Relaxed structures from a DFT study of gaseous AlMe2(nPr); name: dimethyl(propyl)aluminium

They can include metastable forms and fragments. An ion may have rearranged or come apart. Learned potentials proposed many of the starting structures.

The neutral form of AlMe2(nPr) (1 Al, 5 C and 13 H atoms, singlet), relaxed in ωB97X-D3(BJ):
19
pbc="F F F"
Al -0.421 -0.622 -0.724
C -0.001 -1.69 -2.31
H -0.926 -2.039 -2.803
H 0.56 -2.602 -2.038
H 0.59 -1.146 -3.064
C -1.417 -1.466 0.735
H -1.655 -0.78 1.564
H -2.369 -1.893 0.371
H -0.848 -2.313 1.16
C 1.308 1.055 1.611
C 0.228 1.797 0.823
C 0.089 1.269 -0.613
H 2.289 1.141 1.114
H 1.416 1.442 2.636
H 1.072 -0.022 1.694
H 0.461 2.877 0.827
H -0.735 1.697 1.353
H -0.671 1.858 -1.164
H 1.03 1.434 -1.171

The cation of AlMe2(nPr) (1 Al, 5 C and 13 H atoms, charge +1, doublet), relaxed in ωB97X-D3(BJ):
19
pbc="F F F"
Al -0.445 -0.721 -0.457
C 0.671 -1.397 -1.865
H 0.969 -2.434 -1.636
H 1.583 -0.803 -2.027
H 0.107 -1.416 -2.814
C -1.878 -1.178 0.737
H -1.993 -0.48 1.579
H -2.833 -1.201 0.184
H -1.711 -2.189 1.146
C 1.378 0.508 1.057
C 0.303 1.576 0.806
C -0.359 1.51 -0.538
H 2.135 0.471 0.259
H 1.893 0.69 2.011
H 0.955 -0.517 1.199
H 0.798 2.57 0.837
H -0.445 1.576 1.612
H -1.396 1.853 -0.649
H 0.267 1.583 -1.44

The anion of AlMe2(nPr) (1 Al, 5 C and 13 H atoms, charge -1, doublet), relaxed in ωB97X-D3(BJ):
19
pbc="F F F"
Al -0.163 -1.41 0.39
C 0.753 -2.841 -0.691
H 1.772 -2.502 -0.969
H 0.863 -3.788 -0.131
H 0.216 -3.072 -1.629
C 0.88 -1.001 2.064
H 1.873 -0.587 1.79
H 1.059 -1.904 2.677
H 0.382 -0.257 2.712
C -0.968 2.773 -0.844
C -0.895 1.496 0.004
C -0.349 0.265 -0.723
H 0.032 3.053 -1.219
H -1.615 2.62 -1.725
H -1.368 3.634 -0.277
H -0.276 1.7 0.898
H -1.904 1.271 0.397
H 0.672 0.49 -1.103
H -0.964 0.059 -1.622
